Relaxed structures: Fm-3m GeTe(110) on I-42d CuInSe2(110)

2 cells of GeTe(110) on 1 of CuInSe2(110), with [1-12] along [1-11]; the film is strained by −2.3% and −2.7% in the plane and +1.7% along its normal. The learned potential PET-MAD placed the film on the substrate, for up to three pairs of terminations. DFT then relaxed up to 6 Å on each side of the interface, with the rest of the substrate held and the rest of the film rigid, and the same atoms of each slab alone.

The interface (11 Cu, 22 Ge, 11 In, 22 Se and 22 Te atoms), relaxed in r2SCAN+rVV10:
88
Lattice="7.1032 0 0 -2.3901 6.689 0 0 0 57.6" pbc="T T F"
Se 2.552 0.927 6.62
Se 4.715 4.078 6.787
Cu 2.667 3.074 7.508
In -1.908 6.515 7.491
Cu 3.309 0.126 8.729
Se 1.193 4.343 8.832
In 5.916 3.265 8.934
Se 5.732 0.689 9.064
Se 2.285 0.762 10.833
Cu 4.705 6.684 10.939
In 2.359 3.377 10.956
Se 4.801 4.273 11.09
Se 5.988 0.937 12.881
In 3.552 0 13.004
Cu -1.195 3.345 13.004
Se 1.099 4.08 13.128
Se 4.65 4.08 14.926
In 0 0 15.05
Cu 2.357 3.345 15.05
Se 2.436 0.937 15.173
Se 1.241 4.282 16.972
Cu 3.552 0 17.096
In -1.195 3.345 17.096
Se 5.845 0.735 17.219
Se 2.294 0.735 19.018
Cu 0 0 19.141
In 2.357 3.345 19.141
Se 4.793 4.282 19.265
Se 5.988 0.937 21.063
In 3.552 0 21.187
Cu -1.195 3.345 21.187
Se 1.099 4.08 21.31
Se 4.649 4.09 23.089
In 0.002 0.011 23.24
Cu 2.375 3.32 23.197
Se 2.447 0.929 23.375
Se 1.226 4.317 25.058
Cu 3.532 0.018 25.34
In -1.189 3.36 25.251
Se 5.846 0.754 25.406
In 2.357 3.291 27.142
Cu 0.182 0.009 27.175
Se 2.467 0.715 27.366
Se 4.794 4.281 27.396
Te 6.161 0.867 29.535
Te 1.393 4.245 29.627
Ge -0.816 5.988 29.622
Ge 3.946 2.485 29.866
Ge 0.307 2.437 31.553
Ge 2.769 5.893 31.583
Te 2.642 0.853 31.721
Te 5.02 4.222 31.723
Te 6.184 0.855 33.863
Ge 3.937 2.537 33.913
Te 1.435 4.196 33.89
Ge -0.808 5.83 33.988
Te 2.631 0.87 35.972
Ge 0.257 2.542 35.972
Te 4.987 4.215 35.972
Ge 2.614 5.887 35.972
Te 6.182 0.87 38.109
Ge 3.809 2.542 38.109
Te 1.435 4.215 38.109
Ge -0.938 5.887 38.109
Te 2.631 0.87 40.246
Ge 0.257 2.542 40.246
Te 4.987 4.215 40.246
Ge 2.614 5.887 40.246
Te 6.182 0.87 42.383
Ge 3.809 2.542 42.383
Te 1.435 4.215 42.383
Ge -0.938 5.887 42.383
Te 2.631 0.87 44.52
Ge 0.257 2.542 44.52
Te 4.987 4.215 44.52
Ge 2.614 5.887 44.52
Ge 3.696 2.624 46.492
Ge -1.05 5.968 46.492
Te 6.213 0.85 46.595
Te 1.466 4.194 46.595
Te 2.683 0.837 48.772
Te 5.04 4.181 48.772
Ge 0.231 2.565 49.05
Ge 2.587 5.909 49.05
Ge 3.711 2.614 50.644
Ge -1.036 5.959 50.644
Te 6.247 0.827 50.982
Te 1.5 4.172 50.982

The strained slab of Fm-3m GeTe(110) alone (22 Ge and 22 Te atoms), relaxed in r2SCAN+rVV10:
44
Lattice="7.1032 0 0 -2.3901 6.689 0 0 0 34.56" pbc="T T F"
Te 6.271 0.814 6.549
Te 1.524 4.158 6.548
Ge 3.739 2.597 6.896
Ge -1.008 5.941 6.895
Ge 0.269 2.54 8.458
Ge 2.626 5.884 8.457
Te 2.706 0.823 8.755
Te 5.063 4.167 8.755
Te 6.239 0.836 10.923
Te 1.492 4.18 10.924
Ge 3.717 2.612 11.046
Ge -1.029 5.956 11.046
Te 2.673 0.846 13.008
Ge 0.299 2.518 13.008
Te 5.029 4.19 13.008
Ge 2.656 5.862 13.008
Te 6.224 0.846 15.145
Ge 3.851 2.518 15.145
Te 1.478 4.19 15.145
Ge -0.896 5.862 15.145
Te 2.673 0.846 17.282
Ge 0.299 2.518 17.282
Te 5.029 4.19 17.282
Ge 2.656 5.862 17.282
Te 6.224 0.846 19.419
Ge 3.851 2.518 19.419
Te 1.478 4.19 19.419
Ge -0.896 5.862 19.419
Te 2.673 0.846 21.555
Ge 0.299 2.518 21.555
Te 5.029 4.19 21.555
Ge 2.656 5.862 21.555
Ge 3.738 2.599 23.528
Ge -1.008 5.944 23.528
Te 6.255 0.825 23.631
Te 1.508 4.17 23.631
Te 2.725 0.812 25.808
Te 5.082 4.157 25.808
Ge 0.273 2.54 26.086
Ge 2.629 5.885 26.086
Ge 3.753 2.59 27.68
Ge -0.994 5.934 27.68
Te 6.289 0.803 28.018
Te 1.542 4.147 28.018
